Relaxed structures from a DFT study of these cases:
- an O vacancy with added H near the interface of SiO2 on Si(001) (model 2)
- an O vacancy near the interface of SiO2 on Si(001) (model 2)

They can include metastable forms and reference structures, such as a clean host or a free molecule. Learned potentials proposed many of the starting structures, and made any amorphous part.

A periodic cell (H7O83Si167, charge -1), relaxed in r2SCAN:
257
Lattice="12.1738 0 0 0 12.1738 0 0.0833 -0.0539 29.9199" pbc="T T T"
H 12.11 8.19 0.056
Si 9.058 6.962 0.207
Si 7.016 10.757 0.547
Si 4.098 5.258 0.668
O 7.841 7.943 0.667
Si 0.925 0.417 0.812
O 8.594 5.583 0.918
H 3.516 1.245 1.112
Si 10.043 3.02 1.088
O 3.849 6.809 1.058
Si 11.152 7.769 1.094
O 2.033 11.433 1.147
Si 4.902 1.771 1.221
Si 0.007 4.111 1.225
Si 10.898 11.654 1.259
Si 7.304 8.853 1.946
O 2.973 9.114 1.885
Si 6.133 0.065 2.219
Si 8.719 4.606 2.231
Si 1.119 2.347 2.296
Si 4.724 3.771 2.372
Si 3.527 7.663 2.416
Si 9.903 1.163 2.478
Si 12.04 6.083 2.467
Si 10.98 9.668 2.47
Si 2.499 10.576 2.462
Si 6.723 4.293 3.538
Si 5.572 8.017 3.511
Si 7.913 0.68 3.641
Si 9.016 9.208 3.627
Si 4.336 11.513 3.623
Si 2.94 3.022 3.681
Si 1.781 6.694 3.708
Si 10.254 5.48 3.822
Si 0.621 10.24 3.834
Si 11.627 1.831 3.873
Si 6.113 6.146 4.904
Si 3.658 1.184 4.981
Si 7.289 2.498 4.997
Si 4.922 9.732 5.023
Si 8.473 11.015 5.026
Si 2.374 4.857 5.054
Si 9.621 7.37 5.051
Si 0.027 12.128 5.131
Si 10.952 3.676 5.159
Si 1.206 8.448 5.175
Si 4.272 5.501 6.314
Si 1.869 0.591 6.42
Si 5.465 1.854 6.36
Si 9.091 3.062 6.433
Si 7.838 6.728 6.414
Si 11.483 7.911 6.441
Si 3.085 9.115 6.412
Si 6.684 10.383 6.415
Si 10.316 11.567 6.413
Si 0.596 4.296 6.488
Si 4.86 3.686 7.728
Si 6.071 0.036 7.75
Si 9.72 1.225 7.771
Si 1.229 2.429 7.778
Si 8.479 4.899 7.779
Si 12.123 6.114 7.827
Si 3.66 7.292 7.756
Si 7.26 8.556 7.78
Si 10.918 9.754 7.789
Si 2.455 10.947 7.774
Si 7.9 0.619 9.118
Si 11.564 1.819 9.131
Si 3.041 3.076 9.128
Si 6.664 4.278 9.141
Si 1.811 6.743 9.134
Si 5.445 7.938 9.143
Si 9.09 9.15 9.137
Si 0.599 10.364 9.123
Si 4.254 11.605 9.125
Si 10.3 5.49 9.168
Si 12.182 0 10.514
Si 3.645 1.245 10.501
Si 7.273 2.422 10.482
Si 10.93 3.639 10.491
Si 2.412 4.909 10.482
Si 6.073 6.123 10.502
Si 9.702 7.345 10.503
Si 1.194 8.564 10.517
Si 4.821 9.78 10.484
Si 8.512 10.985 10.496
Si 9.101 2.996 11.836
Si 0.576 4.303 11.835
Si 4.241 5.514 11.846
Si 6.65 10.408 11.803
Si 1.835 0.626 11.887
Si 5.462 1.834 11.878
Si 7.894 6.744 11.87
Si 11.517 7.964 11.869
Si 3.007 9.205 11.885
Si 10.353 11.556 11.878
Si 8.501 4.848 13.141
Si 6.02 -0.02 13.248
Si 9.735 1.19 13.237
Si 1.235 2.494 13.181
Si 4.874 3.689 13.204
Si 12.071 6.119 13.192
Si 3.608 7.347 13.185
Si 7.278 8.642 13.168
Si 10.958 9.765 13.313
Si 2.418 10.996 13.337
Si 11.588 1.916 14.526
Si 6.718 4.298 14.545
Si 1.735 6.758 14.48
Si 5.466 7.988 14.492
Si 7.867 0.548 14.565
Si 3.057 3.104 14.553
Si 10.246 5.453 14.564
Si 9.045 9.245 14.617
Si 0.587 10.422 14.745
Si 4.261 11.543 14.743
Si 7.421 2.454 15.827
Si 2.398 4.964 15.819
Si 6.274 6.24 15.817
Si 9.259 7.233 15.787
Si 12.17 0.198 16.007
Si 3.67 1.311 15.973
Si 11.072 3.701 15.969
Si 1.145 8.479 16.007
Si 4.835 9.599 16.106
Si 8.471 11.023 16.127
O 7.77 6.76 16.434
H 11.848 6.104 16.508
Si 11.351 7.438 16.921
Si 4.154 6.051 17.027
Si 10.105 0.284 17.212
Si 5.599 2.015 17.184
Si 9.362 2.603 17.18
Si 0.647 4.52 17.328
Si 3.194 8.259 17.311
Si 1.859 0.763 17.382
Si 6.728 10.009 17.513
O 5.45 3.437 17.971
H 2.248 11.65 18.038
O 5.997 0.925 18.326
Si 1.598 2.827 18.533
O 11.265 7.484 18.564
O 9.035 3.286 18.662
Si 4.324 4.386 18.658
O 10.439 9.97 18.808
O 3.024 8.564 18.926
O 3.068 3.422 18.99
Si 5.997 11.64 19.007
Si 7.257 8.447 19.333
Si 10.624 11.519 19.267
O 6.319 7.103 19.446
O 8.829 8.012 19.467
Si 10.374 8.492 19.451
O 4.516 11.368 19.621
O 12.146 11.754 19.817
O 0.779 2.695 19.944
O 4.927 4.918 20.069
Si 8.986 3.09 20.264
O 7.025 11.655 20.263
Si 3.003 8.316 20.526
O 9.649 11.828 20.536
O 8.087 1.808 20.639
Si 5.451 6.344 20.605
H 6.922 9.213 20.556
O 10.47 2.804 20.816
O 2.359 0.017 20.883
O 11.072 8.607 20.897
Si 8.218 0.246 21.018
O 8.34 4.369 21.033
O 4.16 7.263 20.982
O 1.526 7.856 21.003
Si 3.685 11.259 20.996
Si 12.014 2.652 21.231
Si 0.773 12.071 21.195
O 3.295 9.719 21.263
Si 0.071 7.846 21.709
O 11.752 6.31 21.782
O 0.147 1.208 21.909
O 6.403 5.967 21.877
O 0.632 10.853 22.229
O 4.614 11.716 22.235
O 0.14 3.783 22.336
Si 7.381 4.736 22.294
H 8.098 0.05 22.466
O 6.567 3.396 22.738
Si 12.028 5.237 22.942
O 0.084 8.555 23.183
Si 12.211 10.14 23.53
O 8.247 5.179 23.601
O 1.163 5.755 23.721
Si 4.608 0.002 23.774
O 4.952 1.573 23.788
O 10.711 10.71 23.779
O 10.824 5.283 24.009
Si 6.119 2.631 24.092
O 3.141 11.887 24.399
Si 9.442 4.766 24.617
O 9.58 3.153 24.738
O 5.712 11.405 24.657
O 7.349 1.837 24.805
O 0.965 10.452 24.834
O 8.209 10.625 24.781
O 5.592 6.357 24.945
O 3.241 5.178 25.028
O 6.316 8.88 24.959
Si 9.734 11.075 25.015
O 5.521 3.74 25.098
O 9.679 0.517 25.226
Si 1.658 5.384 25.194
Si 8.847 1.895 25.432
Si 6.729 10.388 25.361
Si 4.755 5.088 25.499
Si 2.376 10.95 25.463
O 0.973 3.966 25.626
Si 6.043 7.596 25.879
O 3.308 9.689 25.871
O 9.216 5.44 26.08
O 1.293 6.611 26.196
O 10.313 10.165 26.22
O 2.904 2.427 26.596
O 7.38 7.227 26.709
O 0.442 1.546 26.821
Si 1.37 2.899 26.785
O 4.861 7.905 26.94
O 2.127 11.732 26.855
O 8.759 2.213 27.014
O 6.679 10.531 26.995
O 4.746 5.165 27.116
H 3.623 2.675 27.188
Si 8.286 6.016 27.273
Si 3.729 8.994 27.281
O 12.017 8.494 27.494
Si 1.093 7.425 27.585
Si 11.123 9.864 27.573
Si 0.898 0.216 27.664
O 7.316 4.808 27.776
O 2.425 8.293 27.93
O 11.999 11.2 27.859
O 5.429 2.922 28.085
O 1.126 3.683 28.162
Si 5.777 4.513 28.16
O 5.498 0.296 28.263
O 4.408 10.06 28.309
Si 5.827 10.869 28.362
O 9.28 0.15 28.495
Si 8.869 1.718 28.532
O 9.149 6.603 28.518
O 0.911 6.277 28.73
O 9.994 9.782 28.759
Si 5.855 1.675 29.045
O 1.279 0.73 29.157
O 7.45 1.816 29.296
Si 1.3 4.788 29.306
O 9.865 2.656 29.393
O 5.485 5.137 29.613
Si 9.385 11.092 29.584
O 2.876 4.728 29.747

A periodic cell (H7O83Si167, net moment 1 μB), relaxed in r2SCAN:
257
Lattice="12.1738 0 0 0 12.1738 0 0.0833 -0.0539 29.9199" pbc="T T T"
H 12.123 8.197 0.058
Si 9.068 6.962 0.203
Si 7.025 10.758 0.539
Si 4.101 5.257 0.672
O 7.851 7.948 0.657
Si 0.934 0.42 0.807
O 8.601 5.59 0.925
H 3.521 1.242 1.126
Si 10.053 3.022 1.085
O 3.851 6.809 1.058
Si 11.161 7.77 1.089
O 2.042 11.434 1.139
Si 4.906 1.77 1.223
Si 0.016 4.109 1.221
Si 10.908 11.657 1.253
Si 7.312 8.854 1.936
O 2.98 9.114 1.884
Si 6.144 0.064 2.212
Si 8.729 4.606 2.23
Si 1.129 2.346 2.293
Si 4.733 3.77 2.372
Si 3.532 7.663 2.413
Si 9.916 1.163 2.475
Si 12.049 6.083 2.462
Si 10.988 9.67 2.462
Si 2.508 10.578 2.453
Si 6.734 4.29 3.534
Si 5.581 8.015 3.503
Si 7.926 0.678 3.632
Si 9.025 9.205 3.619
Si 4.347 11.511 3.613
Si 2.95 3.02 3.678
Si 1.787 6.694 3.705
Si 10.267 5.476 3.82
Si 0.629 10.24 3.825
Si 11.641 1.828 3.87
Si 6.123 6.144 4.896
Si 3.672 1.18 4.972
Si 7.305 2.495 4.987
Si 2.384 4.855 5.048
Si 9.632 7.369 5.043
Si 4.931 9.73 5.013
Si 8.483 11.012 5.016
Si 0.041 12.124 5.127
Si 10.966 3.672 5.154
Si 1.213 8.45 5.167
Si 5.482 1.847 6.344
Si 4.283 5.498 6.305
Si 1.888 0.584 6.414
Si 9.106 3.054 6.423
Si 7.849 6.727 6.405
Si 11.492 7.911 6.434
Si 3.093 9.117 6.401
Si 6.693 10.381 6.403
Si 10.327 11.561 6.402
Si 0.61 4.29 6.484
Si 6.084 0.033 7.739
Si 4.876 3.676 7.709
Si 3.671 7.294 7.738
Si 9.73 1.214 7.762
Si 1.243 2.418 7.769
Si 8.494 4.895 7.762
Si 12.136 6.111 7.814
Si 7.274 8.557 7.769
Si 10.929 9.754 7.783
Si 2.477 10.945 7.774
Si 7.91 0.604 9.11
Si 11.576 1.801 9.118
Si 3.063 3.055 9.109
Si 6.678 4.271 9.118
Si 1.827 6.739 9.116
Si 5.453 7.945 9.124
Si 9.1 9.152 9.131
Si 0.614 10.366 9.114
Si 4.28 11.601 9.129
Si 10.312 5.487 9.151
Si 2.445 4.894 10.443
Si 12.184 -0.011 10.521
Si 3.644 1.231 10.509
Si 7.269 2.408 10.458
Si 10.937 3.625 10.46
Si 6.087 6.126 10.46
Si 9.721 7.344 10.487
Si 1.224 8.568 10.495
Si 4.868 9.783 10.49
Si 8.522 10.979 10.506
Si 9.1 2.979 11.795
Si 0.606 4.278 11.77
Si 4.269 5.511 11.808
Si 7.895 6.755 11.833
Si 11.544 7.982 11.84
Si 1.829 0.603 11.905
Si 5.468 1.818 11.873
Si 3.039 9.221 11.86
Si 6.69 10.391 11.852
Si 10.36 11.542 11.895
Si 8.479 4.842 13.057
Si 12.146 6.111 13.089
Si 3.688 7.369 13.126
Si 9.693 1.185 13.228
Si 1.213 2.496 13.17
Si 4.891 3.691 13.178
Si 7.359 8.615 13.219
Si 10.981 9.748 13.335
Si 6.01 12.149 13.269
Si 2.412 10.963 13.358
Si 10.276 5.462 14.362
Si 1.807 6.788 14.37
Si 11.547 1.885 14.496
Si 3.067 3.09 14.508
Si 6.743 4.282 14.524
Si 5.52 7.976 14.497
Si 7.85 0.524 14.598
Si 9.149 9.151 14.712
Si 0.594 10.367 14.794
Si 4.241 11.527 14.76
Si 2.51 5.032 15.695
Si 6.369 6.221 15.8
Si 9.442 7.076 15.848
Si 7.373 2.443 15.855
Si 10.867 3.785 15.919
Si 12.136 0.199 16.004
Si 3.632 1.323 15.961
Si 1.144 8.348 16.021
Si 4.847 9.58 16.1
Si 8.475 10.966 16.13
O 7.892 6.658 16.41
H 9.962 4.657 16.903
Si 0.513 4.832 16.97
Si 4.234 6.063 17.006
Si 11.585 6.999 17.093
Si 10.094 0.209 17.224
Si 5.532 1.989 17.209
Si 9.291 2.47 17.233
Si 1.715 1.131 17.319
Si 3.217 8.236 17.296
Si 6.74 9.954 17.516
O 5.244 3.319 18.095
O 6.014 0.857 18.27
H 2.075 0.132 18.355
Si 1.353 3.254 18.476
O 9.061 3.147 18.724
Si 4.248 4.453 18.681
O 11.39 7.432 18.668
O 10.461 9.921 18.777
O 3.021 8.537 18.908
O 2.813 3.766 19.012
Si 5.993 11.588 18.989
Si 7.321 8.399 19.324
Si 10.623 11.463 19.276
O 8.889 7.916 19.366
Si 10.415 8.453 19.445
O 6.326 7.101 19.467
O 4.502 11.343 19.586
O 0.435 3.018 19.788
O 12.137 11.717 19.826
O 4.889 4.952 20.079
Si 8.902 3.032 20.332
O 7.003 11.596 20.255
Si 2.985 8.326 20.516
O 9.623 11.789 20.517
Si 5.437 6.366 20.628
H 7.091 9.178 20.558
O 8.01 1.745 20.696
O 2.373 0.032 20.834
O 11.049 8.645 20.914
Si 8.188 0.176 21.035
O 10.336 2.799 21.021
O 8.215 4.346 20.987
O 4.151 7.294 20.987
O 1.503 7.866 20.974
Si 3.686 11.263 20.975
Si 11.926 2.757 21.218
O 3.26 9.735 21.242
Si 0.794 12.107 21.168
Si 0.062 7.888 21.717
O 0.24 1.323 21.764
O 11.728 6.359 21.808
O 6.369 5.984 21.905
O 4.612 11.721 22.213
O 0.141 3.846 22.327
Si 7.335 4.736 22.303
O 0.642 10.968 22.277
H 8.085 12.109 22.473
O 6.52 3.408 22.76
Si 12.02 5.287 22.967
O 0.117 8.62 23.17
Si 12.219 10.197 23.547
O 8.255 5.171 23.57
O 1.158 5.802 23.734
Si 4.607 -0.008 23.763
O 4.942 1.564 23.79
O 10.707 10.736 23.781
O 10.817 5.302 24.028
Si 6.097 2.627 24.113
O 3.142 11.872 24.385
Si 9.431 4.769 24.615
O 5.716 11.389 24.629
O 9.573 3.157 24.736
O 7.342 1.839 24.804
O 8.21 10.62 24.778
O 0.957 10.481 24.863
O 3.247 5.2 25.017
O 5.616 6.339 24.965
O 6.318 8.87 24.956
Si 9.73 11.082 25.024
O 5.502 3.725 25.129
O 9.668 0.523 25.235
Si 1.665 5.404 25.2
Si 8.838 1.902 25.437
Si 6.73 10.381 25.353
Si 4.751 5.086 25.516
Si 2.382 10.962 25.476
O 0.976 3.983 25.613
Si 6.046 7.594 25.889
O 3.302 9.693 25.882
O 9.189 5.445 26.07
O 1.306 6.622 26.211
O 10.317 10.168 26.219
O 2.914 2.457 26.565
O 7.38 7.246 26.732
O 0.45 1.559 26.813
Si 1.377 2.913 26.771
O 4.854 7.905 26.936
O 2.15 11.759 26.861
O 8.75 2.225 27.017
O 6.675 10.535 26.984
O 4.728 5.167 27.132
H 3.624 2.654 27.186
Si 8.278 6.021 27.278
Si 3.73 8.997 27.289
O 12.024 8.501 27.498
Si 1.099 7.434 27.599
Si 11.133 9.873 27.57
Si 0.907 0.232 27.66
O 7.306 4.814 27.776
O 12.011 11.21 27.847
O 2.429 8.302 27.949
O 5.428 2.924 28.091
O 1.137 3.694 28.151
Si 5.77 4.515 28.166
O 5.505 0.299 28.262
O 4.416 10.062 28.313
Si 5.833 10.872 28.356
O 9.283 0.157 28.491
Si 8.87 1.724 28.533
O 9.16 6.593 28.517
O 0.917 6.282 28.741
O 10.006 9.791 28.759
Si 5.86 1.677 29.046
O 1.281 0.744 29.156
O 7.454 1.821 29.303
Si 1.308 4.79 29.303
O 9.871 2.658 29.393
O 5.491 5.136 29.623
Si 9.392 11.099 29.58
O 2.881 4.723 29.753

A periodic cell (H7O83Si167, charge -1), relaxed in r2SCAN:
257
Lattice="12.1738 0 0 0 12.1738 0 0.0833 -0.0539 29.9199" pbc="T T T"
H 12.115 8.164 0.056
Si 9.067 6.928 0.211
Si 7.025 10.727 0.54
Si 4.109 5.228 0.668
O 7.849 7.912 0.663
Si 0.94 0.386 0.806
O 8.605 5.553 0.93
H 3.53 1.213 1.114
Si 10.065 2.989 1.093
O 3.861 6.778 1.058
Si 11.163 7.735 1.095
O 2.047 11.4 1.138
Si 4.916 1.742 1.22
Si 0.028 4.077 1.219
Si 10.911 11.622 1.251
Si 7.316 8.821 1.943
O 2.99 9.079 1.884
Si 6.149 0.034 2.214
Si 8.738 4.569 2.236
Si 1.139 2.312 2.294
Si 4.741 3.739 2.372
Si 3.542 7.629 2.417
Si 9.926 1.127 2.481
Si 12.058 6.047 2.465
Si 10.994 9.637 2.465
Si 2.515 10.544 2.454
Si 6.743 4.251 3.54
Si 5.589 7.977 3.509
Si 7.934 0.639 3.637
Si 9.033 9.167 3.623
Si 4.355 11.475 3.617
Si 2.961 2.982 3.683
Si 1.799 6.654 3.709
Si 10.278 5.436 3.825
Si 0.639 10.201 3.828
Si 11.654 1.788 3.875
Si 6.134 6.104 4.904
Si 3.683 1.141 4.981
Si 7.314 2.455 4.995
Si 9.643 7.328 5.049
Si 4.941 9.691 5.02
Si 8.495 10.971 5.022
Si 2.395 4.815 5.057
Si 0.056 12.084 5.133
Si 10.979 3.631 5.162
Si 1.224 8.409 5.173
Si 4.295 5.455 6.317
Si 1.901 0.538 6.426
Si 5.494 1.805 6.357
Si 9.119 3.009 6.432
Si 7.862 6.681 6.412
Si 11.505 7.864 6.441
Si 3.105 9.071 6.41
Si 6.708 10.334 6.409
Si 10.342 11.515 6.407
Si 0.623 4.244 6.494
Si 4.888 3.633 7.725
Si 6.102 12.158 7.746
Si 9.748 1.167 7.769
Si 1.258 2.372 7.782
Si 8.508 4.85 7.773
Si 12.149 6.065 7.826
Si 3.684 7.25 7.755
Si 7.287 8.51 7.778
Si 10.943 9.705 7.791
Si 2.489 10.895 7.787
Si 7.932 0.548 9.116
Si 11.593 1.748 9.131
Si 3.076 3.009 9.13
Si 6.695 4.223 9.132
Si 1.839 6.69 9.134
Si 5.47 7.897 9.141
Si 9.116 9.097 9.141
Si 0.625 10.306 9.13
Si 4.301 11.546 9.134
Si 10.327 5.436 9.165
Si 3.671 1.173 10.511
Si 7.297 2.353 10.462
Si 10.954 3.572 10.473
Si 2.449 4.847 10.469
Si 6.106 6.078 10.48
Si 9.74 7.293 10.504
Si 1.233 8.51 10.523
Si 4.883 9.735 10.51
Si 8.542 10.922 10.516
Si 12.198 12.104 10.533
Si 9.122 2.919 11.809
Si 0.61 4.223 11.804
Si 4.283 5.464 11.825
Si 1.861 0.533 11.899
Si 5.499 1.759 11.871
Si 7.919 6.702 11.855
Si 11.556 7.912 11.879
Si 3.053 9.168 11.881
Si 6.712 10.341 11.87
Si 10.375 11.474 11.912
Si 8.505 4.783 13.072
Si 9.725 1.122 13.24
Si 1.249 2.411 13.158
Si 4.914 3.628 13.168
Si 12.132 6.04 13.151
Si 3.695 7.317 13.154
Si 7.384 8.567 13.24
Si 6.044 12.105 13.289
Si 11.001 9.688 13.369
Si 2.422 10.908 13.381
Si 10.269 5.353 14.447
Si 1.819 6.706 14.398
Si 11.603 1.791 14.496
Si 3.098 3.019 14.489
Si 6.754 4.23 14.515
Si 5.54 7.93 14.514
Si 7.881 0.495 14.629
Si 9.166 9.091 14.75
Si 0.62 10.282 14.842
Si 4.264 11.484 14.768
Si 2.526 4.931 15.693
Si 11.05 3.628 15.833
Si 6.369 6.159 15.809
Si 7.415 2.434 15.88
Si 9.442 6.996 15.887
Si 12.161 0.123 16.043
Si 3.657 1.28 15.966
Si 1.151 8.241 16.057
Si 4.875 9.546 16.111
Si 8.515 10.944 16.172
O 7.883 6.585 16.437
Si 0.545 4.828 16.967
Si 4.236 5.997 16.997
Si 5.551 1.985 17.207
Si 9.392 2.603 17.195
Si 10.116 0.239 17.28
Si 1.748 1.056 17.34
Si 11.431 7.282 17.291
Si 3.242 8.183 17.272
Si 6.757 9.944 17.546
O 10.986 8.831 17.905
O 5.251 3.288 18.135
O 6.024 0.827 18.238
H 2.119 -0.002 18.315
Si 1.355 3.217 18.417
H 11.384 6.626 18.642
O 9.151 3.382 18.653
Si 4.232 4.416 18.701
O 3.073 8.519 18.882
O 2.807 3.708 19.031
Si 6.047 11.6 19.025
O 8.891 7.871 19.309
Si 7.324 8.364 19.311
Si 10.224 8.813 19.32
O 6.346 7.054 19.473
Si 10.429 11.728 19.494
O 9.67 10.301 19.571
O 4.556 11.346 19.63
O 0.368 3.019 19.705
O 12.017 11.684 19.9
O 4.852 4.955 20.102
Si 8.889 3.273 20.248
O 7.087 11.755 20.27
O 7.82 2.09 20.519
Si 3.008 8.32 20.483
O 11.232 8.555 20.546
H 7.095 9.155 20.546
Si 5.432 6.363 20.637
O 9.658 0.337 20.691
O 2.336 0.058 20.772
O 1.568 7.746 20.934
Si 8.09 0.583 21.036
O 10.283 3 21.02
O 8.226 4.572 20.968
O 4.198 7.348 20.999
Si 3.641 11.275 20.953
Si 0.759 -0.009 21.156
Si 11.88 2.829 21.152
O 3.171 9.755 21.197
Si 0.081 7.864 21.556
O 0.187 1.391 21.707
O 11.682 6.376 21.783
O 6.306 6.004 21.962
O 4.539 11.708 22.221
O 0.181 3.888 22.266
Si 7.341 4.804 22.314
O 0.683 11.1 22.345
H 7.889 0.443 22.482
O 6.596 3.423 22.763
Si 12.014 5.306 22.929
O 0.071 8.674 22.974
Si 12.223 10.204 23.498
O 8.249 5.224 23.599
O 1.139 5.825 23.723
Si 4.587 -0.004 23.759
O 4.966 1.561 23.75
O 10.709 10.726 23.773
O 10.822 5.282 24.007
Si 6.112 2.633 24.092
O 3.131 11.89 24.415
Si 9.435 4.776 24.609
O 5.7 11.383 24.617
O 9.552 3.16 24.723
O 7.326 1.844 24.84
O 0.97 10.387 24.834
O 8.202 10.627 24.755
O 3.233 5.218 25.007
O 5.613 6.337 24.966
O 6.319 8.865 24.95
Si 9.725 11.078 25.006
O 5.474 3.724 25.091
O 9.663 0.519 25.223
Si 1.647 5.405 25.18
Si 6.723 10.381 25.336
Si 8.836 1.901 25.435
Si 4.737 5.085 25.498
Si 2.371 10.928 25.46
O 0.98 3.971 25.595
Si 6.054 7.589 25.885
O 3.321 9.681 25.869
O 9.218 5.438 26.078
O 1.281 6.609 26.207
O 10.3 10.158 26.208
O 2.91 2.428 26.56
O 7.394 7.237 26.719
O 0.45 1.548 26.811
Si 1.378 2.903 26.757
O 4.868 7.896 26.941
O 2.111 11.71 26.851
O 8.783 2.216 27.018
O 6.674 10.529 26.97
O 4.716 5.144 27.118
H 3.628 2.658 27.16
Si 8.284 6.008 27.27
Si 3.736 8.986 27.28
O 12.02 8.496 27.497
Si 1.094 7.424 27.594
Si 11.116 9.861 27.56
Si 0.891 0.213 27.655
O 7.298 4.802 27.747
O 11.976 11.209 27.843
O 2.43 8.29 27.931
O 5.427 2.905 28.078
O 1.141 3.691 28.132
Si 5.765 4.497 28.148
O 5.515 0.284 28.26
O 4.417 10.053 28.307
Si 5.838 10.856 28.349
O 9.27 0.135 28.496
Si 8.878 1.707 28.533
O 9.153 6.567 28.523
O 0.927 6.272 28.741
O 9.991 9.768 28.748
Si 5.865 1.665 29.041
O 1.281 0.712 29.151
O 7.459 1.822 29.292
Si 1.313 4.775 29.298
O 9.885 2.627 29.4
O 5.493 5.112 29.609
Si 9.387 11.074 29.581
O 2.885 4.7 29.748
